Relaxed structures: R-3c AlF3(01-12) on I-42d CuBS2(101)

2 cells of AlF3(01-12) on 2 of CuBS2(101), with [2-1-10] along [010]; the film is strained by +3.7% and +3.0% in the plane and +0.3% along its normal. The learned potential PET-MAD placed the film on the substrate, for up to three pairs of terminations. DFT then relaxed up to 6 Å on each side of the interface, with the rest of the substrate held and the rest of the film rigid, and the same atoms of each slab alone.

The strained slab of R-3c AlF3(01-12) alone (24 Al and 72 F atoms), relaxed in r2SCAN+rVV10:
96
Lattice="4.9743 0 0 0 10.2938 0 0 0 34.56" pbc="T T F"
F 1.74 4.326 6.798
F 1.738 9.47 6.797
F 3.401 0.543 8.253
F 3.473 3.054 8.257
F 3.401 5.691 8.253
F 3.474 8.202 8.258
Al 2.129 4.336 8.409
Al 2.128 9.482 8.408
Al 4.584 1.765 8.725
Al 4.584 6.912 8.726
F 0.836 0.492 8.791
F 0.917 2.956 8.797
F 0.837 5.639 8.793
F 0.916 8.103 8.798
F 2.464 4.348 10.255
F 2.464 9.496 10.255
F 4.133 1.781 10.395
F 4.133 6.926 10.395
F 0.948 0.624 11.786
F 0.756 3.192 11.79
F 0.946 5.771 11.781
F 0.757 8.337 11.793
Al 2.099 4.388 12.034
Al 2.1 9.534 12.034
Al 4.586 1.814 12.11
Al 4.585 6.96 12.111
F 3.441 0.424 12.36
F 3.244 3.012 12.361
F 3.442 5.568 12.361
F 3.242 8.158 12.366
F 0.059 1.839 13.818
F 1.695 4.421 13.824
F 0.059 6.986 13.818
F 1.695 9.568 13.824
F 3.183 0.831 15.239
F 3.183 5.978 15.239
F 3.549 3.421 15.271
F 3.549 8.568 15.271
Al 4.605 1.945 15.555
Al 2.121 4.525 15.554
Al 4.605 7.092 15.555
Al 2.121 9.672 15.554
F 1.068 3.053 15.838
F 1.068 8.2 15.838
F 0.707 0.491 15.863
F 0.707 5.638 15.863
F 4.182 2.051 17.293
F 2.546 4.616 17.286
F 4.182 7.198 17.293
F 2.546 9.763 17.286
F 1.062 1.051 18.74
F 0.695 3.608 18.707
F 1.062 6.198 18.74
F 0.695 8.755 18.707
Al 4.608 2.155 19.022
Al 2.118 4.722 19.023
Al 4.608 7.302 19.022
Al 2.118 9.869 19.023
F 3.556 0.683 19.307
F 3.194 3.268 19.332
F 3.556 5.83 19.307
F 3.194 8.415 19.332
F 0.059 2.247 20.755
F 1.695 4.828 20.762
F 0.059 7.394 20.755
F 1.695 9.975 20.762
F 3.183 1.238 22.176
F 3.549 3.828 22.208
F 3.183 6.385 22.176
F 3.549 8.975 22.208
Al 4.597 2.355 22.531
Al 2.114 4.93 22.461
Al 4.597 7.502 22.531
Al 2.114 10.077 22.461
F 0.712 0.908 22.795
F 1.039 3.482 22.788
F 0.712 6.055 22.795
F 1.039 8.629 22.788
F 2.571 4.998 24.171
F 2.571 10.145 24.171
F 4.217 2.398 24.311
F 4.217 7.545 24.311
F 0.896 1.139 25.793
F 0.779 3.827 25.767
Al 2.109 4.997 25.841
F 0.896 6.285 25.793
F 0.779 8.974 25.767
Al 2.109 10.144 25.841
Al 4.562 2.428 26.175
Al 4.562 7.575 26.175
F 3.311 1.053 26.334
F 3.192 3.683 26.315
F 3.311 6.2 26.334
F 3.192 8.83 26.315
F 4.961 2.459 27.793
F 4.961 7.606 27.793

The interface (24 Al, 20 B, 20 Cu, 72 F and 40 S atoms), relaxed in r2SCAN+rVV10:
176
Lattice="4.9743 0 0 0 10.2938 0 0 0 56" pbc="T T F"
S 4.327 5.088 6.697
S 1.839 10.235 6.697
Cu 2.574 3.954 6.848
Cu 0.087 9.101 6.848
Cu 0.241 1.209 7.669
Cu 2.728 6.356 7.669
S 1.191 3.138 8.218
S 3.678 8.284 8.218
B 4.929 4.648 8.463
B 2.442 9.795 8.463
S 3.47 1.075 9.035
S 0.982 6.222 9.035
B 2.497 2.661 9.596
B 0.01 7.808 9.596
S 3.721 4.126 9.906
S 1.234 9.273 9.906
Cu 4.962 0.695 10.678
Cu 2.475 5.842 10.678
S 1.515 2.265 11.221
S 4.002 7.412 11.221
Cu 0 3.853 11.765
Cu 2.487 9 11.765
S 3.731 0.42 12.54
S 1.244 5.567 12.54
B 2.487 1.881 12.854
B 0 7.027 12.854
S 3.468 3.468 13.398
S 0.981 8.615 13.398
B 2.487 5.055 13.943
B 0 10.202 13.943
S 1.244 1.368 14.257
S 3.731 6.515 14.257
Cu 0 3.083 15.031
Cu 2.487 8.229 15.031
S 1.507 4.67 15.576
S 3.994 9.817 15.576
Cu 2.487 1.11 16.12
Cu 0 6.257 16.12
S 3.731 2.824 16.895
S 1.244 7.971 16.895
B 2.487 4.284 17.209
B 0 9.431 17.209
S 0.981 0.725 17.753
S 3.468 5.872 17.753
B 0 2.312 18.298
B 2.487 7.459 18.298
S 1.244 3.772 18.612
S 3.731 8.919 18.612
Cu 2.487 0.339 19.386
Cu 0 5.486 19.386
S 3.994 1.927 19.931
S 1.507 7.073 19.931
Cu 2.487 3.514 20.475
Cu 0 8.661 20.475
S 1.244 0.081 21.25
S 3.731 5.228 21.25
B 0 1.541 21.564
B 2.487 6.688 21.564
S 0.981 3.128 22.108
S 3.468 8.275 22.108
B 2.491 9.881 22.637
B 4.962 4.705 22.669
S 3.738 1.035 22.968
S 1.237 6.164 22.975
Cu 2.468 2.733 23.748
Cu 4.97 7.883 23.793
S 1.514 9.525 24.238
S 3.98 4.3 24.315
Cu 0.001 0.799 24.843
Cu 2.429 5.842 24.859
S 3.611 7.591 25.545
S 1.251 2.505 25.63
B 2.486 9.207 25.878
B 4.957 3.984 25.986
B 0.239 7.253 26.325
S 3.547 0.372 26.525
S 0.943 5.538 26.547
B 2.562 1.971 26.939
S 1.152 8.659 27.101
S 3.708 3.488 27.433
F 1.837 1.582 28.193
F 2.633 6.559 28.493
F 0.574 5.128 29.682
F 0.586 10.255 29.73
F 0.478 7.684 29.789
F 0.513 2.535 29.911
F 3.121 0.023 29.969
Al 1.796 1.296 29.99
Al 4.306 3.868 29.996
Al 1.878 6.432 29.979
F 3.05 2.557 30.227
Al 4.347 9.006 30.164
F 3.058 5.072 30.379
F 3.019 7.896 30.47
F 1.55 1.181 31.764
F 4.712 3.88 31.781
F 1.454 6.42 31.764
F 4.78 9.118 31.844
F 2.997 2.704 33.248
F 3.229 0.132 33.297
F 3.207 5.285 33.265
F 3.029 7.849 33.266
Al 1.876 1.317 33.544
Al 4.345 3.898 33.526
Al 1.868 6.462 33.525
Al 4.363 9.043 33.583
F 0.513 2.492 33.774
F 0.721 5.079 33.816
F 0.529 7.656 33.81
F 0.74 10.229 33.865
F 2.29 1.359 35.296
F 3.927 3.924 35.289
F 2.29 6.506 35.296
F 3.927 9.071 35.289
F 0.436 0.359 36.743
F 0.803 2.916 36.71
F 0.436 5.506 36.743
F 0.803 8.062 36.71
Al 1.864 1.463 37.026
Al 4.354 4.03 37.027
Al 1.864 6.61 37.026
Al 4.354 9.177 37.027
F 3.278 2.576 37.335
F 2.917 5.138 37.31
F 3.278 7.723 37.335
F 2.917 10.285 37.31
F 1.44 1.554 38.758
F 4.777 4.136 38.765
F 1.44 6.701 38.758
F 4.777 9.283 38.765
F 3.29 0.546 40.179
F 2.923 3.136 40.212
F 3.29 5.693 40.179
F 2.923 8.283 40.212
Al 1.867 1.66 40.495
Al 4.352 4.24 40.494
Al 1.867 6.807 40.495
Al 4.352 9.387 40.494
F 0.791 0.206 40.804
F 0.43 2.768 40.779
F 0.791 5.353 40.804
F 0.43 7.915 40.779
F 2.29 1.766 42.233
F 3.927 4.332 42.227
F 2.29 6.913 42.233
F 3.927 9.478 42.227
F 0.803 3.323 43.647
F 0.803 8.47 43.647
F 0.436 0.766 43.68
F 0.436 5.913 43.68
Al 1.871 1.868 43.933
Al 1.871 7.015 43.933
Al 4.363 4.439 44.003
Al 4.363 9.586 44.003
F 2.947 0.42 44.26
F 3.274 2.993 44.266
F 2.947 5.567 44.26
F 3.274 8.14 44.266
F 1.414 1.936 45.643
F 1.414 7.082 45.643
F 4.742 4.483 45.782
F 4.742 9.63 45.782
F 3.206 0.765 47.238
F 3.206 5.912 47.238
Al 1.876 1.935 47.312
F 3.089 3.223 47.264
Al 1.876 7.082 47.312
F 3.089 8.37 47.264
Al 4.398 4.513 47.647
Al 4.398 9.66 47.647
F 0.793 0.621 47.787
F 0.674 3.138 47.805
F 0.793 5.768 47.787
F 0.674 8.285 47.805
F 3.999 4.544 49.264
F 3.999 9.691 49.264
